Relaxed structures: P-1 In4Sn3O12(01-1) on R-3m B6P(10-11)

1 cell of In4Sn3O12(01-1) on 3 of B6P(10-11), with [100] along [1-210]; the film is strained by +1.9% and −3.3% in the plane and +1.3% along its normal. The learned potential PET-MAD placed the film on the substrate, for up to three pairs of terminations. DFT then relaxed up to 6 Å on each side of the interface, with the rest of the substrate held and the rest of the film rigid, and the same atoms of each slab alone.

The interface (144 B, 32 In, 96 O, 24 P and 24 Sn atoms), relaxed in r2SCAN+rVV10:
320
Lattice="-3.4073 4.905 0 -8.8878 -9.8099 0 0 0 56" pbc="T T F"
P -7.839 -5.45 6.875
P -6.013 -0.545 6.875
P -0.778 -0.545 6.875
B -10.567 -7.341 7.664
B -10.096 -3.379 7.721
B -4.862 -3.379 7.721
B -8.741 -2.436 7.664
B -3.507 -2.436 7.664
B -3.035 1.526 7.721
B -6.869 -6.606 8.073
B -8.587 -4.135 8.072
B -5.042 -1.701 8.073
B -6.76 0.77 8.072
B -1.526 0.77 8.072
B -3.215 3.204 8.073
B -9.465 -7.773 8.946
B -10.587 -6.157 8.946
B -7.638 -2.869 8.946
B -8.76 -1.252 8.946
B -3.526 -1.252 8.946
B -5.811 2.037 8.946
B -7.772 -7.892 9.018
B -10.112 -4.529 9.019
B -4.878 -4.529 9.019
B -5.945 -2.987 9.018
B -3.051 0.376 9.019
B -4.118 1.918 9.018
B -6.814 -6.658 9.852
B -8.619 -4.062 9.851
B -4.987 -1.753 9.852
B -6.792 0.843 9.851
B -1.558 0.843 9.851
B -3.161 3.152 9.852
B -10.48 -7.28 10.315
B -8.653 -2.376 10.315
B -3.419 -2.376 10.315
B -10.112 -3.388 10.5
B -4.878 -3.388 10.5
B -3.051 1.517 10.5
P -7.798 -5.417 10.905
P -5.971 -0.512 10.905
P -0.737 -0.512 10.905
P -9.483 -6.588 11.792
P -7.656 -1.683 11.792
P -2.422 -1.683 11.792
B -10.571 -3.707 12.164
B -5.337 -3.707 12.164
B -3.51 1.198 12.164
B -12.042 -4.729 12.371
B -6.808 -4.729 12.371
B -4.981 0.176 12.371
B -8.659 -7.953 12.839
B -10.475 -5.339 12.839
B -5.241 -5.339 12.839
B -6.832 -3.048 12.839
B -3.414 -0.434 12.839
B -5.005 1.857 12.839
B -7.163 -7.471 13.651
B -9.501 -4.106 13.651
B -4.267 -4.106 13.651
B -5.337 -2.566 13.651
B -2.44 0.799 13.651
B -3.51 2.339 13.651
B -6.712 -5.804 13.773
B -7.782 -4.264 13.773
B -4.885 -0.899 13.773
B -5.955 0.641 13.773
B -0.721 0.641 13.773
B -3.058 4.006 13.773
B -8.635 -7.936 14.584
B -10.45 -5.322 14.584
B -5.216 -5.322 14.584
B -6.808 -3.031 14.584
B -3.39 -0.417 14.584
B -4.981 1.874 14.584
B -10.475 -3.641 15.052
B -5.241 -3.641 15.052
B -3.414 1.264 15.052
B -11.946 -4.662 15.26
B -6.712 -4.662 15.26
B -4.885 0.242 15.26
P -9.626 -6.687 15.632
P -7.8 -1.782 15.632
P -2.565 -1.782 15.632
P -9.483 -2.952 16.53
P -4.249 -2.952 16.53
P -2.422 1.953 16.53
B -7.163 -4.976 16.902
B -5.337 -0.071 16.902
B -0.103 -0.071 16.902
B -8.635 -5.998 17.109
B -6.808 -1.093 17.109
B -1.574 -1.093 17.109
B -7.068 -6.608 17.577
B -8.659 -4.317 17.577
B -5.241 -1.703 17.577
B -6.832 0.588 17.577
B -1.598 0.588 17.577
B -3.414 3.202 17.577
B -8.99 -8.74 18.389
B -11.328 -5.375 18.389
B -6.094 -5.375 18.389
B -7.163 -3.835 18.389
B -4.267 -0.47 18.389
B -5.337 1.07 18.389
B -8.539 -7.073 18.511
B -9.608 -5.533 18.511
B -6.712 -2.168 18.511
B -7.782 -0.628 18.511
B -2.548 -0.628 18.511
B -4.885 2.737 18.511
B -7.043 -6.591 19.323
B -8.635 -4.3 19.323
B -5.216 -1.686 19.323
B -6.808 0.605 19.323
B -1.574 0.605 19.323
B -3.39 3.219 19.323
B -7.068 -4.91 19.79
B -5.241 -0.005 19.79
B -0.007 -0.005 19.79
B -8.539 -5.932 19.998
B -6.712 -1.027 19.998
B -1.478 -1.027 19.998
P -9.626 -3.049 20.3
P -4.359 -3.033 20.388
P -2.588 1.839 20.415
P -6.041 -4.203 21.244
P -11.329 -4.215 21.255
P -4.267 0.665 21.325
B -9.08 -6.296 21.537
B -8.557 -2.31 21.645
B -7.119 -1.319 21.687
B -1.928 -1.338 21.732
B -10.512 -7.285 21.925
B -3.412 -2.394 21.945
B -8.92 -7.882 22.302
B -10.511 -5.577 22.289
B -5.228 -5.584 22.274
B -7.061 -2.968 22.275
B -3.433 -0.689 22.416
B -5.225 1.927 22.425
B -7.923 -6.593 22.844
B -8.958 -5.103 22.837
B -6.26 -6.833 22.886
B -8.595 -3.475 22.89
B -4.442 -1.948 23.348
B -6.205 -1.825 23.323
B -7.252 -0.298 23.332
B -1.926 -0.175 23.328
B -4.254 3.204 23.31
B -3.331 -3.51 23.372
B -1.386 1.524 23.411
B -2.48 3.119 23.394
B -8.633 -7.69 24.044
B -5.482 -5.76 24.007
B -10.244 -5.352 24.021
B -7.316 -3.146 24.018
B -3.461 -0.7 24.153
B -5.2 1.938 24.171
B -8.592 -5.945 24.322
B -8.993 -2.599 24.344
B -3.411 -2.36 24.75
B -1.881 -1.326 24.743
B -10.132 -6.967 24.773
P -6.934 -4.835 24.834
B -7.459 -1.575 24.782
P -10.622 -3.703 25.038
P -4.485 0.505 25.225
O -10.404 -7.047 26.141
O -3.88 -2.594 26.105
O -1.413 -1.095 26.1
O -7.182 -1.408 26.184
O -6.435 -4.605 26.369
O -3.425 0.77 26.503
In -6.285 0.418 26.996
In -3.239 2.804 27.283
Sn -8.877 -8.598 27.379
Sn -9.027 -5.107 27.381
Sn -3.043 -1.123 27.444
In -5.77 -6.225 27.638
In -6.069 -2.88 27.61
O -7.728 -6.907 27.864
O -11.008 -5.274 28.119
O -5.446 2.085 28.136
O -8.129 -2.968 28.182
O -5.025 -1.109 28.19
O -4.576 -4.498 28.259
O -2.579 -0.585 29.36
O -3.123 2.538 29.363
O -9.121 -8.489 29.579
O -8.717 -5.054 29.602
O -6.243 -3.22 29.857
O -5.913 -6.236 29.987
In -11.153 -5.293 30.236
Sn -5.051 2.587 30.167
Sn -8.29 -3.168 30.283
In -8.051 -6.833 30.439
Sn -4.796 -4.502 30.373
In -4.836 -1.115 30.427
O -3.591 -2.814 30.6
In -2.061 1.112 30.636
O -6.832 -0.916 30.925
O -4.376 0.887 31.003
O -10.261 -3.586 31.11
O -4.107 4.077 31.304
O -10.144 -6.772 31.45
O -7.952 -3.217 32.281
O -5.111 -4.356 32.394
O -7.755 -6.378 32.608
O -4.798 -1.19 32.682
O -2.321 0.749 32.748
O -2.128 -2.278 33.052
In -7.087 -1.365 33.077
In -4.344 0.863 33.233
In -10.03 -3.158 33.252
Sn -9.744 -6.87 33.441
Sn -0.947 -0.571 33.364
Sn -4.079 -2.877 33.486
O -8.709 -8.647 33.632
In -6.945 -4.724 33.601
O -2.845 3.094 33.923
O -9.352 -4.914 34.104
O -6.46 0.349 34.168
O -8.892 -1.544 34.272
O -6.067 -2.896 34.354
O -4.077 0.824 35.33
O -1.251 -0.527 35.413
O -3.682 -2.42 35.516
O -9.686 -6.965 35.578
O -7.299 -5.167 35.759
O -10.324 -3.234 36.054
In -3.2 2.654 36.083
Sn -9.288 -5.01 36.242
Sn -6.065 0.806 36.2
Sn -9.199 -1.5 36.321
In -9.002 -8.721 36.43
In -5.802 -2.935 36.45
O -4.61 -4.698 36.628
In -3.058 -0.705 36.606
O -7.825 -2.824 36.932
O -5.349 -0.882 37.001
O -11.279 -5.501 37.076
O -5.031 2.285 37.292
O -2.189 1.145 37.4
O -8.937 -5.09 38.258
O -6.096 -6.229 38.371
O -8.74 -8.251 38.585
O -5.783 -3.063 38.659
O -3.306 -1.124 38.726
O -6.52 0.754 39.029
In -8.071 -3.239 39.054
In -11.015 -5.031 39.229
In -5.328 -1.01 39.21
Sn -5.339 2.461 39.341
Sn -1.84 1.067 39.418
Sn -5.064 -4.75 39.464
In -7.929 -6.597 39.578
O -0.806 -0.71 39.609
O -3.829 1.221 39.9
O -10.337 -6.787 40.081
O -7.445 -1.524 40.146
O -9.877 -3.418 40.249
O -7.052 -4.769 40.331
O -5.061 -1.049 41.307
O -2.236 -2.401 41.39
O -4.666 -4.293 41.493
O -1.783 0.972 41.556
O -8.284 -7.04 41.736
O -11.309 -5.107 42.031
In -4.184 0.78 42.06
Sn -10.272 -6.883 42.219
Sn -7.05 -1.067 42.177
Sn -10.183 -3.373 42.298
In -6.786 -4.808 42.428
In -1.099 -0.784 42.407
In -4.043 -2.578 42.583
O -9.002 -1.666 42.605
O -8.81 -4.697 42.91
O -6.333 -2.755 42.978
O -3.376 2.435 43.054
O -6.016 0.411 43.269
O -3.174 -0.728 43.377
O -9.946 -6.885 44.236
O -10.499 -3.168 44.347
O -0.862 -0.259 44.549
O -6.781 -4.919 44.644
O -4.268 -3.002 44.707
In -9.064 -5.051 45.036
O -7.502 -1.133 44.982
In -6.291 -2.875 45.221
In -3.119 2.972 45.165
Sn -6.294 0.559 45.308
Sn -2.816 -0.801 45.396
In -8.944 -8.399 45.544
Sn -6.052 -6.601 45.458
O -5.161 2.329 45.59
O -4.752 -0.622 45.918
O -2.342 1.272 46.047
O -10.963 -5.159 46.224
O -8.49 -3.389 46.2
O -8.129 -6.609 46.317
O -6.102 -2.823 47.299
O -6.595 0.599 47.314
O -5.743 -6.081 47.412
O -2.542 -0.821 47.477
O -9.309 -8.792 48.056
Sn -2.444 1.141 48.104
Sn -8.043 -2.838 48.244
In -5.267 -1.069 48.244
O -3.362 2.976 48.16
Sn -11.085 -5.096 48.261
In -5.548 2.229 48.29
In -7.799 -6.417 48.422
In -5.003 -4.38 48.554
O -10.078 -3.314 48.736
O -4.257 0.678 48.952
O -9.748 -6.263 49.059
O -7.187 -4.486 49.086
O -4.059 -2.57 49.213
O -7.26 -1.246 49.257

The strained slab of P-1 In4Sn3O12(01-1) alone (32 In, 96 O and 24 Sn atoms), relaxed in r2SCAN+rVV10:
152
Lattice="-3.4073 4.905 0 -8.8878 -9.8099 0 0 0 36" pbc="T T F"
O -3.846 -2.64 6.573
O -7.06 -1.321 6.628
O -10.269 -7.486 6.775
O -3.939 0.59 6.756
O -6.865 -4.558 6.886
O -1.049 -0.589 7.114
In -6.117 0.487 7.289
In -3.319 2.526 7.404
In -5.578 -6.115 7.539
Sn -8.903 -8.611 7.56
O -10.682 -4.909 7.578
In -5.845 -2.821 7.582
Sn -3.075 -1.054 7.596
O -7.777 -6.851 7.692
Sn -8.679 -5.016 7.721
O -8.611 -3.064 8.369
O -5.382 2.174 8.438
O -4.525 -4.492 8.523
O -5.014 -1.079 8.537
O -2.983 2.728 9.511
O -9.028 -8.573 9.596
O -2.629 -0.505 9.633
O -8.82 -5.167 9.771
O -6.391 -3.287 9.912
O -5.969 -6.215 10.263
In -11.078 -5.312 10.34
Sn -8.319 -3.087 10.437
Sn -5.074 2.703 10.374
Sn -4.838 -4.451 10.526
In -4.837 -1.021 10.616
In -8.008 -6.86 10.655
In -2.064 1.155 10.791
O -3.623 -2.766 10.851
O -6.86 -0.893 11.12
O -4.346 1.023 11.186
O -10.268 -3.629 11.295
O -4.037 4.165 11.493
O -10.066 -6.831 11.598
O -7.95 -3.169 12.451
O -5.109 -4.307 12.564
O -7.754 -6.33 12.778
O -4.796 -1.142 12.852
O -2.319 0.797 12.919
O -2.127 -2.23 13.223
In -7.085 -1.317 13.248
In -10.029 -3.11 13.422
In -4.342 0.911 13.403
Sn -0.945 -0.523 13.534
Sn -9.742 -6.822 13.611
Sn -4.077 -2.829 13.657
O -8.707 -8.599 13.802
In -6.943 -4.676 13.771
O -2.843 3.142 14.093
O -9.35 -4.866 14.274
O -6.458 0.397 14.339
O -8.89 -1.496 14.442
O -6.065 -2.848 14.524
O -4.075 0.873 15.5
O -1.249 -0.479 15.583
O -9.685 -6.917 15.749
O -3.68 -2.372 15.686
O -7.298 -5.119 15.93
O -10.322 -3.186 16.224
In -3.198 2.702 16.253
Sn -9.286 -4.962 16.412
Sn -6.063 0.854 16.37
Sn -5.79 -6.356 16.491
In -9.001 -8.673 16.6
In -5.8 -2.886 16.621
O -4.608 -4.65 16.798
In -3.056 -0.657 16.776
O -7.823 -2.775 17.103
O -11.277 -5.453 17.247
O -5.347 -0.834 17.171
O -5.029 2.333 17.462
O -2.187 1.193 17.57
O -8.935 -5.042 18.428
O -6.094 -6.181 18.541
O -8.738 -8.203 18.755
O -5.781 -3.015 18.83
O -3.304 -1.076 18.896
In -8.069 -3.191 19.225
O -6.519 0.802 19.2
In -11.013 -4.983 19.399
In -5.327 -0.962 19.381
Sn -5.337 2.509 19.512
Sn -5.062 -4.702 19.634
Sn -1.839 1.115 19.588
In -7.927 -6.549 19.748
O -0.804 -0.662 19.779
O -3.827 1.269 20.07
O -10.335 -6.739 20.252
O -7.443 -1.476 20.316
O -9.875 -3.37 20.419
O -7.05 -4.721 20.501
O -5.06 -1.001 21.477
O -2.234 -2.353 21.56
O -4.665 -4.245 21.663
O -1.781 1.02 21.726
O -8.282 -6.992 21.907
O -11.307 -5.059 22.201
In -4.183 0.829 22.23
Sn -7.048 -1.019 22.347
Sn -10.27 -6.835 22.389
Sn -10.182 -3.325 22.469
In -6.784 -4.76 22.598
In -1.098 -0.736 22.577
In -4.041 -2.53 22.753
O -9 -1.618 22.775
O -8.808 -4.649 23.08
O -6.332 -2.707 23.148
O -3.374 2.483 23.224
O -6.014 0.46 23.439
O -3.172 -0.68 23.547
O -9.944 -6.837 24.407
O -10.497 -3.119 24.517
O -0.861 -0.211 24.72
O -6.779 -4.871 24.814
O -4.266 -2.954 24.877
In -9.062 -5.003 25.206
O -7.5 -1.085 25.152
In -3.117 3.02 25.336
In -6.289 -2.827 25.391
Sn -6.292 0.607 25.478
Sn -6.05 -6.553 25.629
Sn -2.814 -0.753 25.567
In -8.942 -8.351 25.715
O -5.159 2.377 25.76
O -4.75 -0.574 26.088
O -2.341 1.32 26.217
O -10.961 -5.111 26.394
O -8.488 -3.341 26.37
O -8.127 -6.561 26.488
O -6.1 -2.775 27.47
O -6.593 0.647 27.484
O -5.742 -6.033 27.582
O -2.54 -0.773 27.647
O -9.307 -8.744 28.227
Sn -2.442 1.19 28.275
O -3.36 3.024 28.331
Sn -11.084 -5.048 28.431
Sn -8.041 -2.789 28.414
In -5.265 -1.02 28.414
In -5.546 2.277 28.46
In -7.797 -6.369 28.593
In -5.001 -4.332 28.724
O -10.076 -3.266 28.906
O -4.255 0.726 29.122
O -9.746 -6.215 29.229
O -7.186 -4.438 29.256
O -4.058 -2.521 29.383
O -7.258 -1.198 29.428

The interface (144 B, 32 In, 96 O, 24 P and 24 Sn atoms), relaxed in r2SCAN+rVV10:
320
Lattice="-3.4073 4.905 0 -8.8878 -9.8099 0 0 0 56" pbc="T T F"
P -7.839 -5.45 6.851
P -6.013 -0.545 6.851
P -0.778 -0.545 6.851
B -10.567 -7.341 7.641
B -8.741 -2.436 7.641
B -3.507 -2.436 7.641
B -10.096 -3.379 7.698
B -4.862 -3.379 7.698
B -3.035 1.526 7.698
B -8.587 -4.135 8.049
B -6.76 0.77 8.049
B -1.526 0.77 8.049
B -6.869 -6.606 8.05
B -5.042 -1.701 8.05
B -3.215 3.204 8.05
B -9.465 -7.773 8.923
B -10.587 -6.157 8.923
B -7.638 -2.869 8.923
B -8.76 -1.252 8.923
B -3.526 -1.252 8.923
B -5.811 2.037 8.923
B -7.772 -7.892 8.994
B -10.112 -4.529 8.995
B -4.878 -4.529 8.995
B -5.945 -2.987 8.994
B -3.051 0.376 8.995
B -4.118 1.918 8.994
B -6.814 -6.658 9.829
B -8.619 -4.062 9.828
B -4.987 -1.753 9.829
B -6.792 0.843 9.828
B -1.558 0.843 9.828
B -3.161 3.152 9.829
B -10.48 -7.28 10.292
B -8.653 -2.376 10.292
B -3.419 -2.376 10.292
B -10.112 -3.388 10.476
B -4.878 -3.388 10.476
B -3.051 1.517 10.476
P -7.798 -5.417 10.882
P -5.971 -0.512 10.882
P -0.737 -0.512 10.882
P -9.483 -6.588 11.768
P -7.656 -1.683 11.768
P -2.422 -1.683 11.768
B -10.571 -3.707 12.14
B -5.337 -3.707 12.14
B -3.51 1.198 12.14
B -12.042 -4.729 12.348
B -6.808 -4.729 12.348
B -4.981 0.176 12.348
B -8.659 -7.953 12.816
B -10.475 -5.339 12.816
B -5.241 -5.339 12.816
B -6.832 -3.048 12.816
B -3.414 -0.434 12.816
B -5.005 1.857 12.816
B -7.163 -7.471 13.628
B -9.501 -4.106 13.628
B -4.267 -4.106 13.628
B -5.337 -2.566 13.628
B -2.44 0.799 13.628
B -3.51 2.339 13.628
B -6.712 -5.804 13.749
B -7.782 -4.264 13.749
B -4.885 -0.899 13.749
B -5.955 0.641 13.749
B -0.721 0.641 13.749
B -3.058 4.006 13.749
B -8.635 -7.936 14.561
B -10.45 -5.322 14.561
B -5.216 -5.322 14.561
B -6.808 -3.031 14.561
B -3.39 -0.417 14.561
B -4.981 1.874 14.561
B -10.475 -3.641 15.029
B -5.241 -3.641 15.029
B -3.414 1.264 15.029
B -11.946 -4.662 15.237
B -6.712 -4.662 15.237
B -4.885 0.242 15.237
P -9.626 -6.687 15.609
P -7.8 -1.782 15.609
P -2.565 -1.782 15.609
P -9.483 -2.952 16.506
P -4.249 -2.952 16.506
P -2.422 1.953 16.506
B -7.163 -4.976 16.878
B -5.337 -0.071 16.878
B -0.103 -0.071 16.878
B -8.635 -5.998 17.086
B -6.808 -1.093 17.086
B -1.574 -1.093 17.086
B -7.068 -6.608 17.554
B -8.659 -4.317 17.554
B -5.241 -1.703 17.554
B -6.832 0.588 17.554
B -1.598 0.588 17.554
B -3.414 3.202 17.554
B -8.99 -8.74 18.366
B -11.328 -5.375 18.366
B -6.094 -5.375 18.366
B -7.163 -3.835 18.366
B -4.267 -0.47 18.366
B -5.337 1.07 18.366
B -8.539 -7.073 18.487
B -9.608 -5.533 18.487
B -6.712 -2.168 18.487
B -7.782 -0.628 18.487
B -2.548 -0.628 18.487
B -4.885 2.737 18.487
B -7.043 -6.591 19.299
B -8.635 -4.3 19.299
B -5.216 -1.686 19.299
B -6.808 0.605 19.299
B -1.574 0.605 19.299
B -3.39 3.219 19.299
B -7.068 -4.91 19.767
B -5.241 -0.005 19.767
B -0.007 -0.005 19.767
B -8.539 -5.932 19.975
B -6.712 -1.027 19.975
B -1.478 -1.027 19.975
P -4.391 -3.046 20.271
P -9.651 -3.07 20.391
P -2.53 1.877 20.362
P -6.094 -4.214 21.227
P -4.214 0.712 21.212
P -11.334 -4.236 21.304
B -7.247 -1.406 21.512
B -3.324 -2.302 21.611
B -8.996 -6.236 21.707
B -1.89 -1.308 21.66
B -10.48 -7.286 21.92
B -8.683 -2.39 21.902
B -5.269 -5.581 22.24
B -3.412 -0.672 22.243
B -5.23 1.95 22.24
B -7.093 -2.992 22.303
B -8.89 -7.875 22.395
B -10.498 -5.585 22.403
B -3.353 -3.472 22.848
B -6.097 -1.701 22.834
B -7.122 -0.2 22.792
B -4.435 -1.929 22.853
B -6.142 -6.678 23.35
B -7.917 -6.6 23.271
B -8.992 -5.08 23.311
B -2.03 -0.283 23.302
B -1.517 1.411 23.345
B -2.617 2.971 23.33
B -4.381 3.096 23.297
B -8.459 -3.38 23.408
B -5.006 -5.336 23.95
B -3.671 -0.851 23.977
B -5.488 1.775 23.98
B -8.87 -7.868 24.139
B -6.823 -2.777 24.068
B -10.516 -5.601 24.15
B -3.749 -2.594 24.301
B -6.78 -1.033 24.292
B -10.488 -7.268 24.742
B -8.921 -6.23 24.725
B -8.358 -2.014 24.737
B -2.232 -1.553 24.742
P -5.136 0.083 24.793
P -5.308 -3.716 25.008
P -11.544 -4.37 25.194
O -8.388 -5.961 26.048
O -8.716 -1.923 26.108
O -1.968 -1.356 26.141
O -2.101 2.27 26.075
O -10.428 -3.984 26.388
O -4.704 0.329 26.354
In -1.071 0.488 26.989
In -7.447 -0.133 27.23
Sn -7.02 -7.011 27.272
Sn -7.224 -3.573 27.289
In -10.176 -5.957 27.426
O -6.028 -1.761 27.405
In -4.351 2.091 27.54
Sn -4.058 -1.296 27.61
O -3.189 -3.087 27.901
O -8.968 -7.65 28.044
O -6.046 -5.26 27.975
O -2.805 0.288 28.223
O -3.354 3.864 28.255
O -6.674 -7.327 29.265
O -7.197 -3.415 29.44
O -9.901 -5.442 29.482
O -7.106 -0.298 29.53
O -4.561 1.604 29.647
O -4.341 -1.339 29.784
In -5.905 -5.344 30.117
In -8.788 -7.159 30.193
In -3.156 -3.217 30.201
Sn -3.105 0.411 30.341
Sn -3.032 3.9 30.383
Sn -6.321 -1.908 30.482
O -2.005 2.13 30.538
In -9.094 -3.814 30.587
O -1.633 -0.896 30.805
O -8.127 -8.902 31.049
O -5.192 -3.585 31.134
O -7.707 -5.541 31.214
O -8.275 -1.931 31.338
O -2.847 -3.129 32.29
O -3.428 0.424 32.373
O -5.859 -1.468 32.476
O -2.976 3.796 32.539
O -9.477 -4.216 32.72
O -9.094 -7.187 33.014
In -1.97 -1.3 33.043
Sn -11.465 -4.059 33.202
Sn -4.835 -3.147 33.16
Sn -7.969 -5.453 33.282
In -7.979 -1.983 33.411
In -2.292 2.04 33.39
O -6.787 -3.747 33.589
In -5.235 0.246 33.566
O -6.595 -6.777 33.893
O -7.526 0.069 33.961
O -1.161 0.355 34.037
O -3.801 -1.669 34.252
O -4.367 2.096 34.36
O -11.114 -4.139 35.219
O -8.273 -5.277 35.332
O -2.029 2.51 35.545
O -7.96 -2.112 35.62
O -5.483 -0.173 35.686
In -6.841 -7.192 36.015
O -5.29 -3.2 35.99
In -7.506 -0.059 36.171
In -0.897 0.825 36.189
Sn -4.109 -1.493 36.302
Sn -7.241 -3.799 36.424
Sn -4.018 2.018 36.378
In -10.107 -5.646 36.538
O -2.983 0.241 36.569
O -2.599 -2.732 36.86
O -3.626 3.974 37.042
O -6.215 -5.478 37.106
O -8.647 -7.371 37.209
O -9.229 -3.818 37.291
O -7.239 -0.097 38.267
O -4.413 -1.45 38.35
O -6.844 -3.341 38.453
O -3.961 1.923 38.516
O -10.461 -6.089 38.697
In -2.954 -3.173 39.02
O -1.191 0.749 38.992
Sn -5.819 -5.021 39.137
Sn -3.562 3.878 39.179
Sn -8.953 -7.327 39.259
In -8.963 -3.857 39.388
In -3.277 0.167 39.368
In -6.22 -1.627 39.543
O -7.772 -5.62 39.566
O -10.987 -3.746 39.87
O -8.511 -1.804 39.939
O -2.146 -1.518 40.014
O -4.786 -3.542 40.229
O -5.351 0.223 40.337
O -3.211 3.797 41.196
O -9.258 -7.151 41.309
O -3.014 0.637 41.522
O -8.944 -3.985 41.597
O -6.468 -2.046 41.663
O -6.275 -5.073 41.967
In -11.233 -4.161 41.992
In -8.49 -1.932 42.148
In -1.882 -1.048 42.166
Sn -5.094 -3.366 42.279
Sn -8.226 -5.672 42.401
Sn -5.002 0.145 42.355
O -3.968 -1.632 42.546
In -2.203 2.291 42.516
O -6.991 0.299 42.837
O -4.611 2.101 43.019
O -7.199 -7.351 43.083
O -0.744 0.565 43.187
O -10.214 -5.691 43.269
O -8.255 -1.921 44.246
O -5.405 -3.307 44.327
O -7.862 -5.169 44.425
O -4.933 0.052 44.483
O -2.529 1.884 44.649
O -2.151 -1.136 44.914
In -7.334 -0.107 44.975
Sn -6.805 -6.841 45.073
Sn -1.036 0.605 45.226
Sn -4.517 2.005 45.171
In -4.226 -1.712 45.302
In -9.956 -5.699 45.393
O -8.703 -7.452 45.634
In -7.228 -3.474 45.567
O -3.056 4.241 45.916
O -9.478 -3.57 45.972
O -3.124 -3.408 46.027
O -5.853 -5.303 46.199
O -6.411 -1.634 46.261
O -1.428 0.842 47.184
O -4.176 1.986 47.166
O -4.033 -1.206 47.367
O -9.796 -5.772 47.578
O -7.516 -3.853 47.823
In -9.571 -3.695 48.145
In -3.382 3.803 48.132
Sn -5.97 -5.086 48.231
In -2.82 -2.863 48.199
Sn -5.953 -1.475 48.24
Sn -9.278 -7.553 48.276
O -7.186 -6.737 48.405
In -3.163 0.463 48.462
O -5.034 -3.276 48.697
O -11.532 -4.165 48.906
O -7.867 -1.302 48.862
O -1.909 -1.176 49.081
O -5.366 0.294 49.053
O -2.213 2.291 49.229

The strained slab of P-1 In4Sn3O12(01-1) alone (32 In, 96 O and 24 Sn atoms), relaxed in r2SCAN+rVV10:
152
Lattice="-3.4073 4.905 0 -8.8878 -9.8099 0 0 0 36" pbc="T T F"
O -1.982 -1.274 6.555
O -11.126 -4.187 6.728
O -2.276 2.191 6.699
O -8.635 -2.632 6.945
O -4.937 0.268 6.894
O -8.037 -5.533 7.092
In -1.026 0.551 7.322
O -5.898 -2.065 7.369
Sn -3.793 -1.242 7.531
Sn -7.133 -7.332 7.556
In -10.254 -5.934 7.588
Sn -7.097 -3.716 7.551
In -6.906 -0.199 7.639
In -4.208 2.12 7.646
O -5.554 -4.954 7.946
O -3.288 -3.028 8.21
O -9.05 -7.603 8.431
O -2.741 0.16 8.611
O -3.415 3.932 8.617
O -6.66 -7.169 9.524
O -7.214 -3.5 9.577
O -9.95 -5.385 9.755
O -6.995 -0.328 9.805
O -4.537 1.671 9.858
O -4.372 -1.342 10.144
In -5.839 -5.328 10.213
In -3.113 -3.101 10.389
In -8.849 -7.085 10.486
Sn -3.152 0.409 10.559
Sn -3.075 3.911 10.607
Sn -6.267 -1.962 10.708
In -9.138 -3.787 10.806
O -2.042 2.148 10.868
O -1.657 -0.873 11.125
O -8.151 -8.856 11.297
O -5.211 -3.633 11.358
O -7.661 -5.493 11.458
O -8.221 -1.974 11.531
O -2.86 -3.112 12.51
O -3.441 0.441 12.593
O -5.872 -1.451 12.696
O -2.989 3.814 12.759
O -9.489 -4.199 12.94
O -9.107 -7.17 13.234
In -1.982 -1.283 13.263
Sn -11.478 -4.042 13.422
Sn -4.848 -3.13 13.38
Sn -7.982 -5.436 13.501
In -7.992 -1.966 13.631
In -2.305 2.058 13.61
O -6.8 -3.729 13.808
In -5.248 0.264 13.786
O -6.608 -6.76 14.113
O -7.539 0.087 14.181
O -1.174 0.372 14.257
O -3.814 -1.652 14.472
O -4.379 2.114 14.58
O -11.127 -4.122 15.438
O -8.286 -5.26 15.551
O -7.973 -2.095 15.84
O -2.042 2.528 15.765
O -5.496 -0.156 15.906
In -6.854 -7.175 16.235
O -5.303 -3.182 16.21
In -7.518 -0.041 16.391
In -0.91 0.843 16.409
Sn -4.122 -1.475 16.522
Sn -7.254 -3.781 16.644
Sn -4.03 2.035 16.598
In -10.119 -5.628 16.758
O -2.996 0.258 16.789
O -2.612 -2.715 17.08
O -6.228 -5.46 17.326
O -3.639 3.991 17.262
O -8.66 -7.354 17.429
O -9.242 -3.801 17.511
O -7.252 -0.08 18.487
O -4.426 -1.432 18.57
O -6.856 -3.324 18.673
O -3.973 1.941 18.736
O -10.474 -6.072 18.917
In -2.967 -3.156 19.24
O -1.204 0.767 19.211
Sn -5.832 -5.003 19.357
Sn -3.575 3.895 19.399
Sn -8.966 -7.309 19.479
In -8.976 -3.839 19.608
In -3.289 0.184 19.587
O -7.784 -5.603 19.785
In -6.233 -1.609 19.763
O -11 -3.728 20.09
O -8.523 -1.786 20.158
O -2.159 -1.501 20.234
O -4.798 -3.525 20.449
O -5.364 0.241 20.557
O -3.224 3.815 21.416
O -9.271 -7.133 21.529
O -3.027 0.655 21.742
O -8.957 -3.968 21.817
O -6.481 -2.029 21.883
O -6.288 -5.056 22.187
In -11.246 -4.143 22.212
In -8.503 -1.914 22.368
In -1.895 -1.03 22.386
Sn -5.107 -3.349 22.499
Sn -8.239 -5.655 22.621
Sn -5.015 0.162 22.575
In -2.216 2.308 22.735
O -3.981 -1.615 22.766
O -7.004 0.317 23.057
O -4.624 2.118 23.239
O -7.212 -7.334 23.303
O -0.756 0.583 23.406
O -10.226 -5.674 23.488
O -5.418 -3.289 24.547
O -8.268 -1.904 24.465
O -7.874 -5.152 24.645
O -4.946 0.069 24.703
O -2.542 1.901 24.869
O -2.163 -1.118 25.134
In -7.347 -0.09 25.195
Sn -6.817 -6.824 25.293
Sn -1.049 0.622 25.446
Sn -4.53 2.023 25.391
In -4.239 -1.695 25.522
In -9.969 -5.681 25.612
In -7.241 -3.457 25.787
O -8.715 -7.435 25.854
O -3.068 4.259 26.136
O -9.491 -3.552 26.191
O -3.137 -3.39 26.247
O -5.866 -5.285 26.419
O -6.424 -1.617 26.48
O -1.441 0.86 27.403
O -4.189 2.004 27.385
O -4.045 -1.189 27.586
O -9.809 -5.755 27.798
O -7.529 -3.835 28.043
In -9.583 -3.678 28.364
In -2.833 -2.845 28.418
In -3.395 3.821 28.352
Sn -9.291 -7.536 28.496
Sn -5.983 -5.069 28.451
Sn -5.966 -1.458 28.46
O -7.199 -6.72 28.625
In -3.176 0.481 28.682
O -5.047 -3.258 28.917
O -11.545 -4.148 29.126
O -7.88 -1.285 29.082
O -1.922 -1.159 29.301
O -5.379 0.311 29.273
O -2.226 2.308 29.449
